Relaxed surfaces of CsZnBr3 (C2/c)

Miller indices refer to the conventional cell with roughly a = 23.0 Å, b = 7.7 Å, c = 13.9 Å, beta = 124.8°. A slab's termination, or an adsorbate's site, needn't be the most stable one. Unless it was free, the lattice is the bulk crystal's, which may come from another functional.

A (10-1) slab with CO added as an adsorbate (36 Br, 1 C, 12 Cs, 1 O and 12 Zn atoms), relaxed in r2SCAN+rVV10 with the first 48 atoms held:
62
Lattice="7.8006 0 0 0 18.7523 0 0 0 30.0904" pbc="T T F"
Br 0.775 4.57 6.801
Br 3.126 13.946 6.801
Br 3.777 1.902 8.322
Zn 1.786 3.103 8.268
Br 0.123 11.278 8.322
Zn 2.114 12.479 8.268
Cs 1.841 7.817 8.388
Cs 2.059 17.193 8.388
Br 6.05 7.855 8.594
Br 5.651 17.231 8.594
Br 0.078 1.471 9.154
Br 3.822 10.847 9.154
Br 1.95 4.602 10.345
Cs 5.85 4.602 10.345
Zn 5.482 9.29 10.345
Br 1.95 13.978 10.345
Cs 5.85 13.978 10.345
Zn 6.219 18.666 10.345
Br 3.971 7.752 11.688
Br 7.73 17.128 11.688
Br 0.231 7.508 12.008
Br 3.67 16.884 12.008
Br 5.553 1.314 12.09
Br 6.148 10.69 12.09
Zn 2.108 6.168 12.335
Zn 1.792 15.544 12.335
Cs 1.884 1.491 12.594
Cs 2.016 10.867 12.594
Br 7.162 4.338 13.75
Br 4.539 13.714 13.75
Br 3.261 4.808 13.84
Br 0.639 14.184 13.84
Cs 5.784 7.655 14.996
Cs 5.917 17.032 14.996
Zn 6.008 2.978 15.255
Zn 5.693 12.354 15.255
Br 1.652 7.832 15.501
Br 2.248 17.209 15.501
Br 4.131 1.638 15.583
Br 7.57 11.014 15.583
Br 0.07 1.394 15.902
Br 3.83 10.77 15.902
Cs 1.95 4.544 17.245
Br 5.85 4.544 17.245
Zn 2.319 9.232 17.245
Cs 1.95 13.92 17.245
Br 5.85 13.92 17.245
Zn 1.581 18.608 17.245
Br 3.962 7.668 18.448
Br 7.728 17.054 18.434
Br 2.157 1.29 18.996
Br 1.741 10.67 18.992
Cs 5.748 1.326 19.198
Cs 5.928 10.712 19.207
Zn 5.684 6.045 19.322
Br 7.683 7.234 19.266
Zn 6.026 15.411 19.33
Br 4.033 16.607 19.293
Br 4.689 4.574 20.796
Br 7.058 13.944 20.782
C 0.013 9.685 21.932
O 0.843 9.302 22.588

A (10-1) slab with CO added as an adsorbate (36 Br, 1 C, 12 Cs, 1 O and 12 Zn atoms), relaxed in r2SCAN+rVV10 with the first 48 atoms held:
62
Lattice="7.8006 0 0 0 18.7523 0 0 0 30.0904" pbc="T T F"
Br 0.775 4.57 6.801
Br 3.126 13.946 6.801
Br 3.777 1.902 8.322
Zn 1.786 3.103 8.268
Br 0.123 11.278 8.322
Zn 2.114 12.479 8.268
Cs 1.841 7.817 8.388
Cs 2.059 17.193 8.388
Br 6.05 7.855 8.594
Br 5.651 17.231 8.594
Br 0.078 1.471 9.154
Br 3.822 10.847 9.154
Br 1.95 4.602 10.345
Cs 5.85 4.602 10.345
Zn 5.482 9.29 10.345
Br 1.95 13.978 10.345
Cs 5.85 13.978 10.345
Zn 6.219 18.666 10.345
Br 3.971 7.752 11.688
Br 7.73 17.128 11.688
Br 0.231 7.508 12.008
Br 3.67 16.884 12.008
Br 5.553 1.314 12.09
Br 6.148 10.69 12.09
Zn 2.108 6.168 12.335
Zn 1.792 15.544 12.335
Cs 1.884 1.491 12.594
Cs 2.016 10.867 12.594
Br 7.162 4.338 13.75
Br 4.539 13.714 13.75
Br 3.261 4.808 13.84
Br 0.639 14.184 13.84
Cs 5.784 7.655 14.996
Cs 5.917 17.032 14.996
Zn 6.008 2.978 15.255
Zn 5.693 12.354 15.255
Br 1.652 7.832 15.501
Br 2.248 17.209 15.501
Br 4.131 1.638 15.583
Br 7.57 11.014 15.583
Br 0.07 1.394 15.902
Br 3.83 10.77 15.902
Cs 1.95 4.544 17.245
Br 5.85 4.544 17.245
Zn 2.319 9.232 17.245
Cs 1.95 13.92 17.245
Br 5.85 13.92 17.245
Zn 1.581 18.608 17.245
Br 3.951 7.66 18.441
Br 7.731 17.051 18.435
Br 2.157 1.286 18.997
Br 1.738 10.669 18.991
Cs 5.744 1.32 19.19
Cs 5.927 10.691 19.187
Zn 5.672 6.038 19.332
Br 7.663 7.238 19.305
Zn 6.036 15.406 19.331
Br 4.04 16.597 19.312
Br 4.644 4.556 20.774
Br 7.086 13.935 20.77
C -0.001 10.606 22.083
O 0.841 10.726 22.82

A (10-1) slab (36 Br, 12 Cs and 12 Zn atoms), relaxed in r2SCAN+rVV10 with the first 48 atoms held:
60
Lattice="7.8006 0 0 0 18.7523 0 0 0 30.0904" pbc="T T F"
Br 0.775 4.57 6.801
Br 3.126 13.946 6.801
Br 3.777 1.902 8.322
Zn 1.786 3.103 8.268
Br 0.123 11.278 8.322
Zn 2.114 12.479 8.268
Cs 1.841 7.817 8.388
Cs 2.059 17.193 8.388
Br 6.05 7.855 8.594
Br 5.651 17.231 8.594
Br 0.078 1.471 9.154
Br 3.822 10.847 9.154
Br 1.95 4.602 10.345
Cs 5.85 4.602 10.345
Zn 5.482 9.29 10.345
Br 1.95 13.978 10.345
Cs 5.85 13.978 10.345
Zn 6.219 18.666 10.345
Br 3.971 7.752 11.688
Br 7.73 17.128 11.688
Br 0.231 7.508 12.008
Br 3.67 16.884 12.008
Br 5.553 1.314 12.09
Br 6.148 10.69 12.09
Zn 2.108 6.168 12.335
Zn 1.792 15.544 12.335
Cs 1.884 1.491 12.594
Cs 2.016 10.867 12.594
Br 7.162 4.338 13.75
Br 4.539 13.714 13.75
Br 3.261 4.808 13.84
Br 0.639 14.184 13.84
Cs 5.784 7.655 14.996
Cs 5.917 17.032 14.996
Zn 6.008 2.978 15.255
Zn 5.693 12.354 15.255
Br 1.652 7.832 15.501
Br 2.248 17.209 15.501
Br 4.131 1.638 15.583
Br 7.57 11.014 15.583
Br 0.07 1.394 15.902
Br 3.83 10.77 15.902
Cs 1.95 4.544 17.245
Br 5.85 4.544 17.245
Zn 2.319 9.232 17.245
Cs 1.95 13.92 17.245
Br 5.85 13.92 17.245
Zn 1.581 18.608 17.245
Br 3.962 7.668 18.448
Br 7.728 17.054 18.434
Br 2.157 1.29 18.996
Br 1.741 10.67 18.992
Cs 5.748 1.326 19.198
Cs 5.928 10.712 19.207
Zn 5.684 6.045 19.322
Br 7.683 7.234 19.266
Zn 6.026 15.411 19.33
Br 4.033 16.607 19.293
Br 4.689 4.574 20.796
Br 7.058 13.944 20.782
